Relaxed structures: I4/mcm RbN3(100) on C2/c BiVO4(110)

2 cells of RbN3(100) on 3 of BiVO4(110), with [011] along [1-1-2]; the film is strained by +4.2% and +1.1% in the plane and +0.0% along its normal. The learned potential PET-MAD placed the film on the substrate, for up to three pairs of terminations. DFT then relaxed up to 6 Å on each side of the interface, with the rest of the substrate held and the rest of the film rigid, and the same atoms of each slab alone.

The interface (24 Bi, 72 N, 96 O, 24 Rb and 24 V atoms), relaxed in r2SCAN+rVV10:
240
Lattice="-7.6648 6.323 0 -7.6664 -6.323 0 0 0 50.4" pbc="T T F"
O -9.778 -2.325 7.108
O -4.667 -2.325 7.108
O -7.222 3.998 7.108
Bi -6.342 -4.201 7.341
Bi -8.897 2.122 7.341
Bi -3.786 2.122 7.341
O -13.42 -0.037 7.52
O -8.31 -0.037 7.52
O -3.199 -0.037 7.52
O -8.209 -5.301 7.984
O -10.763 1.022 7.984
O -5.652 1.022 7.984
V -8.828 -1.511 8.184
V -3.718 -1.511 8.184
V -6.272 4.812 8.184
O -7.395 -2.547 8.479
O -9.949 3.776 8.479
O -4.839 3.776 8.479
O -5.26 -4.105 9.192
O -7.814 2.218 9.192
O -2.704 2.218 9.192
V -8.96 -5.154 9.483
V -11.514 1.169 9.483
V -6.404 1.169 9.483
O -9.644 -1.286 9.722
O -4.534 -1.286 9.722
O -7.088 5.037 9.722
O -12.183 -0.229 10.25
O -7.072 -0.229 10.25
O -1.962 -0.229 10.25
O -7.771 -4.564 10.518
O -10.325 1.76 10.518
O -5.215 1.76 10.518
Bi -11.449 -2.432 10.578
Bi -6.339 -2.432 10.578
Bi -8.893 3.891 10.578
Bi -14.027 0.146 11.828
Bi -8.916 0.146 11.828
Bi -3.806 0.146 11.828
O -10.191 -4.097 11.943
O -5.08 -4.097 11.943
O -7.635 2.226 11.943
O -8.228 -2.155 12.171
O -3.117 -2.155 12.171
O -5.672 4.168 12.171
O -10.783 -1.178 12.604
O -5.672 -1.178 12.604
O -8.227 5.145 12.604
V -8.941 -3.512 12.96
V -11.495 2.811 12.96
V -6.385 2.811 12.96
O -7.664 -4.643 13.251
O -10.218 1.681 13.251
O -5.108 1.681 13.251
O -12.773 0.281 13.848
O -7.663 0.281 13.848
O -2.552 0.281 13.848
V -11.496 -0.85 14.139
V -6.385 -0.85 14.139
V -1.275 -0.85 14.139
O -9.654 -3.183 14.495
O -4.543 -3.183 14.495
O -7.098 3.14 14.495
O -12.209 -2.207 14.928
O -7.099 -2.207 14.928
O -9.653 4.116 14.928
O -10.219 -0.305 15.171
O -5.108 -0.305 15.171
O -7.663 6.018 15.171
Bi -6.386 -4.543 15.302
Bi -8.941 1.78 15.302
Bi -3.83 1.78 15.302
Bi -8.941 -1.89 16.477
Bi -3.831 -1.89 16.477
Bi -6.385 4.433 16.477
O -12.774 0.195 16.608
O -7.663 0.195 16.608
O -2.553 0.195 16.608
O -8.229 -4.226 16.851
O -10.784 2.097 16.851
O -5.673 2.097 16.851
O -10.784 -3.249 17.283
O -5.674 -3.249 17.283
O -8.228 3.074 17.283
V -11.497 0.74 17.64
V -6.386 0.74 17.64
V -1.276 0.74 17.64
O -10.22 -0.391 17.931
O -5.109 -0.391 17.931
O -7.664 5.932 17.931
O -12.775 -1.79 18.528
O -7.664 -1.79 18.528
O -2.554 -1.79 18.528
V -11.498 -2.921 18.819
V -6.387 -2.921 18.819
V -8.941 3.402 18.819
O -12.21 1.069 19.175
O -7.099 1.069 19.175
O -1.989 1.069 19.175
O -7.071 -4.287 19.589
O -9.624 2.027 19.573
O -4.52 2.032 19.585
O -5.126 -2.35 19.846
O -10.241 -2.348 19.845
O -7.667 3.958 19.839
Bi -3.848 -0.313 19.945
Bi -14.055 -0.287 19.96
Bi -8.96 -0.304 19.976
Bi -6.397 2.307 21.142
Bi -8.968 -4.005 21.187
O -2.485 -1.896 21.209
Bi -11.536 2.301 21.178
O -12.725 -1.864 21.291
O -7.612 -1.85 21.314
O -5.664 0.102 21.538
O -0.567 0.089 21.478
O -10.77 0.09 21.559
O -13.306 1.103 22.032
O -8.207 1.111 22.042
O -3.098 1.148 22.085
V -8.922 5.013 22.225
V -11.503 -1.288 22.328
V -6.358 -1.28 22.324
O -7.567 3.924 22.548
O -10.154 -2.389 22.6
O -4.968 -2.347 22.582
O -7.844 -3.913 23.262
O -10.404 2.417 23.299
O -5.293 2.44 23.327
V -6.438 -4.944 23.574
V -9.004 1.372 23.562
V -3.871 1.393 23.618
O -2.003 -1.058 23.7
O -12.202 -1.087 23.843
O -7.031 -1.058 23.845
O -14.665 -0.017 24.331
Bi -3.806 -2.229 24.449
O -9.53 -0.033 24.36
O -4.433 -0.037 24.353
Bi -6.466 3.952 24.425
Bi -8.98 -2.288 24.462
O -5.435 -4.163 24.665
O -2.839 2.107 24.726
O -7.993 2.157 24.653
N -9.493 4.459 26.429
Rb -11.71 0.597 26.548
N -10.276 -1.831 26.639
N -5.646 2.723 26.629
N -7.318 -2.73 26.8
Rb -7.717 0.419 26.848
Rb -7.91 -5.706 26.972
N -6.183 -2.472 26.954
N -5.05 -2.199 27.13
Rb -3.845 0.491 27.119
N -9.564 3.509 27.122
N -5.689 3.679 27.322
N -10.141 -2.727 27.385
N -9.64 2.555 27.805
N -5.75 4.657 27.969
N -9.993 -3.619 28.129
N -13.513 1.327 29.164
N -9.496 -0.404 29.325
N -5.865 1.24 29.321
N -2.003 -0.411 29.353
Rb -7.767 -2.767 29.979
N -13.532 0.533 30.033
Rb -7.762 3.59 29.994
Rb -3.873 -2.812 30.093
N -9.56 0.428 30.15
N -5.85 0.384 30.128
N -1.982 0.419 30.189
Rb -11.625 -2.603 30.336
N -5.833 -0.48 30.932
N -13.552 -0.262 30.901
N -9.629 1.267 30.98
N -1.962 1.252 31.02
N -6.139 -3.42 32.305
N -9.372 -2.027 32.295
N -6.138 2.903 32.305
N -9.371 4.296 32.295
Rb -11.583 0.434 33.132
Rb -3.917 0.434 33.132
N -9.674 -2.723 33.201
N -5.835 -2.725 33.211
N -9.673 3.6 33.201
N -5.834 3.598 33.211
Rb -7.752 -5.888 33.283
Rb -7.751 0.435 33.283
N -9.975 -3.417 34.108
N -5.532 -2.03 34.116
N -9.975 2.906 34.108
N -5.531 4.293 34.116
N -9.971 -0.258 35.434
N -2.306 -0.258 35.434
N -13.204 1.134 35.423
N -5.539 1.134 35.423
Rb -7.751 -2.728 36.26
N -13.506 0.439 36.329
N -9.668 0.436 36.339
N -5.84 0.439 36.329
N -2.002 0.436 36.339
Rb -7.75 3.596 36.26
Rb -11.584 -2.727 36.411
Rb -3.918 -2.727 36.411
N -13.808 -0.255 37.236
N -6.142 -0.255 37.236
N -9.364 1.132 37.244
N -1.699 1.132 37.244
N -6.139 -3.42 38.562
N -9.372 -2.027 38.552
N -6.138 2.903 38.562
N -9.371 4.296 38.552
N -9.547 -2.817 39.402
N -5.949 -2.634 39.413
N -9.547 3.506 39.402
N -5.948 3.689 39.413
Rb -11.578 0.436 39.484
Rb -3.913 0.436 39.484
Rb -7.749 -5.891 39.572
Rb -7.748 0.431 39.572
N -9.723 -3.608 40.256
N -5.762 -1.845 40.266
N -9.722 2.715 40.256
N -5.762 4.478 40.266
N -9.71 -0.48 41.837
N -2.045 -0.48 41.837
N -13.448 1.347 41.827
N -5.782 1.347 41.827
Rb -11.575 -2.728 42.518
Rb -7.741 -2.723 42.483
Rb -3.91 -2.728 42.518
N -13.481 0.392 42.528
N -5.816 0.392 42.528
N -9.67 0.48 42.532
N -2.005 0.48 42.532
Rb -7.74 3.6 42.483
N -13.517 -0.552 43.214
N -5.851 -0.552 43.214
N -9.631 1.431 43.208
N -1.965 1.431 43.208

The strained slab of I4/mcm RbN3(100) alone (72 N and 24 Rb atoms), relaxed in r2SCAN+rVV10:
96
Lattice="-7.6648 6.323 0 -7.6664 -6.323 0 0 0 30.24" pbc="T T F"
N -5.841 -3.739 6.689
N -9.631 -1.7 6.685
N -5.84 2.585 6.689
N -9.63 4.623 6.685
N -5.812 -2.782 7.359
N -9.666 -2.655 7.359
Rb -11.57 0.442 7.414
Rb -3.904 0.442 7.414
N -5.811 3.542 7.359
N -9.665 3.669 7.359
Rb -7.739 -5.879 7.459
Rb -7.738 0.444 7.459
N -9.699 -3.621 8.047
N -5.784 -1.813 8.045
N -9.698 2.702 8.047
N -5.783 4.51 8.045
N -9.694 -0.394 9.664
N -2.029 -0.394 9.665
N -13.448 1.28 9.669
N -5.782 1.28 9.669
Rb -7.742 -2.72 10.309
Rb -7.741 3.603 10.309
Rb -11.576 -2.718 10.442
Rb -3.91 -2.718 10.442
N -13.487 0.439 10.493
N -9.664 0.446 10.49
N -5.821 0.439 10.493
N -1.998 0.446 10.49
N -13.526 -0.405 11.313
N -5.86 -0.405 11.313
N -9.633 1.288 11.312
N -1.968 1.288 11.313
N -9.366 -2.023 12.648
N -9.365 4.3 12.648
N -6.133 -3.416 12.659
N -6.132 2.907 12.659
Rb -11.577 0.438 13.485
Rb -3.911 0.438 13.485
Rb -7.745 -5.884 13.636
N -9.667 -2.718 13.554
N -5.829 -2.721 13.564
Rb -7.745 0.439 13.636
N -9.667 3.605 13.554
N -5.828 3.602 13.564
N -9.969 -3.412 14.461
N -5.526 -2.025 14.469
N -9.968 2.911 14.461
N -5.525 4.298 14.469
N -9.965 -0.254 15.787
N -2.3 -0.254 15.787
N -13.198 1.139 15.777
N -5.533 1.139 15.777
Rb -7.745 -2.723 16.613
Rb -7.744 3.6 16.613
N -13.5 0.443 16.683
N -9.662 0.44 16.692
N -5.834 0.443 16.683
N -1.996 0.44 16.692
Rb -11.578 -2.722 16.764
Rb -3.912 -2.722 16.764
N -13.802 -0.251 17.589
N -6.136 -0.251 17.589
N -9.358 1.136 17.597
N -1.693 1.136 17.597
N -6.133 -3.416 18.915
N -9.366 -2.023 18.905
N -6.132 2.907 18.915
N -9.365 4.3 18.905
N -9.541 -2.813 19.756
N -5.943 -2.63 19.766
Rb -11.572 0.44 19.837
Rb -3.907 0.44 19.837
N -9.54 3.51 19.756
N -5.942 3.693 19.766
Rb -7.743 -5.887 19.925
Rb -7.742 0.436 19.925
N -9.717 -3.604 20.609
N -5.756 -1.84 20.619
N -9.716 2.719 20.609
N -5.755 4.483 20.619
N -9.704 -0.475 22.19
N -2.039 -0.475 22.19
N -13.442 1.352 22.181
N -5.776 1.352 22.181
Rb -7.735 -2.719 22.837
Rb -7.734 3.604 22.837
Rb -11.569 -2.724 22.871
Rb -3.904 -2.724 22.871
N -13.475 0.396 22.881
N -5.81 0.396 22.881
N -9.664 0.484 22.885
N -1.999 0.484 22.885
N -13.511 -0.548 23.567
N -5.845 -0.548 23.567
N -9.624 1.435 23.561
N -1.959 1.435 23.561
